Relaxed structures: Cu3Sn with In on 2 of 10 Sn sites

The cell and atoms relaxed within their starting symmetry. The learned potential PET-MAD chose the sites of any additives.

The crystal (Cu30In2Sn8), relaxed in r2SCAN:
{"group": "Cmcm", "cell": {"a": 5.437, "b": 47.989, "c": 4.288}, "sites": [["Cu", "4c", 0, 0.0299, 0.25], ["Cu", "4c", 0, 0.1296, 0.25], ["Cu", "4c", 0, 0.2292, 0.25], ["Cu", "4c", 0, 0.3298, 0.25], ["Cu", "4c", 0, 0.4304, 0.25], ["Cu", "8g", 0.2382, 0.0157, 0.75], ["Cu", "8g", 0.2431, 0.4153, 0.75], ["Cu", "8g", 0.2461, 0.3155, 0.75], ["Cu", "8g", 0.2461, 0.2152, 0.75], ["Cu", "8g", 0.249, 0.1157, 0.75], ["In", "4c", 0, 0.1654, 0.75], ["Sn", "4c", 0, 0.0666, 0.75], ["Sn", "4c", 0, 0.2655, 0.75], ["Sn", "4c", 0, 0.3648, 0.75], ["Sn", "4c", 0, 0.4658, 0.75]]}
